Relaxed surfaces of Ni2HfGe (Fm-3m)

Miller indices refer to the conventional cell with roughly a = 6.0 Å. A slab's termination, or an adsorbate's site, needn't be the most stable one. Unless it was free, the lattice is the bulk crystal's, which may come from another functional.

A (110) slab (7 Ge, 7 Hf and 14 Ni atoms), relaxed in r2SCAN:
28
Lattice="4.2532 0 0 0 6.0149 0 0 0 27.7596" pbc="T T F"
Hf 0 0 7.321
Ni 2.127 1.52 7.641
Ge 0 3.007 7.552
Ni 2.127 4.495 7.641
Ni 0 1.352 9.458
Ni 0 4.663 9.458
Ge 2.127 0 9.603
Hf 2.127 3.007 9.69
Hf 0 0 11.721
Ge 0 3.007 11.74
Ni 2.127 1.462 11.808
Ni 2.127 4.553 11.808
Ge 2.127 0 13.88
Ni 0 1.501 13.88
Hf 2.127 3.007 13.88
Ni 0 4.513 13.88
Hf 0 0 16.039
Ni 2.127 1.462 15.952
Ge 0 3.007 16.019
Ni 2.127 4.553 15.952
Hf 2.127 3.007 18.069
Ge 2.127 0 18.157
Ni 0 1.352 18.301
Ni 0 4.663 18.301
Ni 2.127 1.52 20.118
Ni 2.127 4.495 20.118
Ge 0 3.007 20.207
Hf 0 0 20.439

A (331) slab (16 Ge, 16 Hf and 32 Ni atoms), relaxed in r2SCAN with the first 22 atoms held:
64
Lattice="8.5064 0 0 2.1266 9.2696 0 0 0 26.0394" pbc="T T F"
Ni 2.127 5.367 11.295
Ni 6.38 5.367 11.295
Ge 4.253 3.903 11.64
Ge 8.506 3.903 11.64
Ni 2.127 2.439 11.985
Ni 6.38 2.439 11.985
Hf 4.253 0.976 12.33
Hf 8.506 0.976 12.33
Ni 4.253 8.782 12.675
Ni 8.506 8.782 12.675
Ge 2.127 7.318 13.02
Ge 6.38 7.318 13.02
Ni 4.253 5.855 13.365
Ni 8.506 5.855 13.365
Hf 2.127 4.391 13.71
Hf 6.38 4.391 13.71
Ni 4.253 2.927 14.055
Ni 8.506 2.927 14.055
Ge 2.127 1.464 14.4
Ge 6.38 1.464 14.4
Ni 0 0 14.745
Ni 4.253 0 14.745
Ge 4.249 2.76 7.648
Hf 6.375 9.21 8.094
Hf 8.507 0.08 8.248
Ni 2.223 1.389 8.24
Ni 6.275 1.383 8.223
Ni 4.249 5.253 8.397
Ni 4.225 7.849 8.63
Ni 8.529 7.792 8.652
Ge 2.103 6.423 8.827
Ge 6.407 6.394 8.838
Ni 8.505 4.956 9.336
Hf 2.297 3.638 9.434
Hf 6.218 3.616 9.442
Ni 8.526 2.216 9.74
Ni 4.239 1.823 9.999
Ge 2.096 0.453 10.343
Ge 6.407 0.493 10.338
Ni 6.359 8.358 10.533
Ni 2.137 8.268 10.636
Hf 4.261 6.714 10.86
Hf 8.492 6.83 10.963
Hf 8.521 7.806 15.077
Hf 4.246 7.922 15.179
Ni 6.37 6.368 15.404
Ni 2.148 6.279 15.506
Ge 4.284 4.914 15.696
Ge 8.48 4.873 15.701
Ni 2.141 3.544 16.04
Ni 6.36 3.151 16.3
Hf 4.083 1.728 16.605
Hf 8.668 1.751 16.598
Ni 6.381 0.411 16.703
Ge 2.1 8.243 17.202
Ge 6.404 8.214 17.212
Ni 4.282 6.787 17.409
Ni 8.484 6.844 17.387
Ni 2.131 0.114 17.642
Ni 4.157 3.977 17.799
Ni 8.611 3.983 17.817
Hf 6.379 5.287 17.792
Hf 2.132 5.427 17.946
Ge 2.131 2.606 18.391

A (111) slab (10 Ge, 10 Hf and 20 Ni atoms), relaxed in r2SCAN:
40
Lattice="4.2532 0 0 0 7.3668 0 0 0 32.3636" pbc="T T F"
Ge 0 2.651 7.782
Ni 2.127 1.495 8.522
Ni 0 4.942 8.673
Hf 0 0.098 8.948
Hf 2.127 3.831 9.249
Ni 2.127 6.353 9.906
Ni 0 2.418 10.272
Ge 2.127 1.269 10.969
Ge 0 4.92 11.037
Ni 0 0.017 11.524
Ni 2.127 3.646 11.918
Hf 2.127 6.183 12.611
Hf 0 2.431 12.79
Ni 2.127 1.22 13.607
Ni 0 4.962 13.568
Ge 0 7.362 14.396
Ge 2.127 3.703 14.475
Ni 2.127 6.137 15.228
Ni 0 2.464 15.404
Hf 2.127 1.228 16.182
Hf 0 4.911 16.182
Ni 0 7.359 16.959
Ni 2.127 3.685 17.136
Ge 2.127 6.12 17.889
Ge 0 2.46 17.967
Ni 2.127 1.235 18.756
Ni 0 4.86 18.796
Hf 0 0.025 19.574
Hf 2.127 3.639 19.752
Ni 2.127 6.176 20.446
Ni 0 2.439 20.839
Ge 0 4.903 21.326
Ge 2.127 1.186 21.394
Ni 0 0.037 22.091
Ni 2.127 3.469 22.457
Hf 2.127 5.991 23.114
Hf 0 2.358 23.416
Ni 0 4.88 23.69
Ni 2.127 0.96 23.842
Ge 0 7.172 24.581

A (211) slab (9 Ge, 9 Hf and 18 Ni atoms), relaxed in r2SCAN:
36
Lattice="4.2532 0 0 0 10.4182 0 0 0 24.8223" pbc="T T F"
Ge 2.127 8.467 7.478
Hf 2.127 3.205 7.748
Ni 2.127 5.88 7.756
Ni 0 7.296 7.761
Ni 2.127 0.616 7.859
Ni 0 2.048 8.6
Ge 0 5.021 8.616
Hf 0 9.814 8.617
Hf 2.127 6.989 9.912
Ge 2.127 1.622 10.015
Ni 2.127 4.428 10.062
Ni 2.127 9.511 10.1
Ni 0 0.711 10.966
Hf 0 3.393 11.018
Ni 0 6.051 11.275
Ge 0 8.621 11.356
Hf 2.127 0 12.411
Ni 2.127 2.692 12.411
Ge 2.127 5.209 12.411
Ni 2.127 7.726 12.411
Ge 0 1.797 13.466
Ni 0 4.367 13.548
Hf 0 7.025 13.805
Ni 0 9.707 13.857
Ni 2.127 0.907 14.722
Ni 2.127 5.991 14.76
Ge 2.127 8.796 14.807
Hf 2.127 3.429 14.911
Hf 0 0.604 16.205
Ge 0 5.397 16.206
Ni 0 8.37 16.223
Ni 2.127 9.803 16.963
Ni 0 3.122 17.061
Ni 2.127 4.538 17.066
Hf 2.127 7.213 17.074
Ge 2.127 1.951 17.345
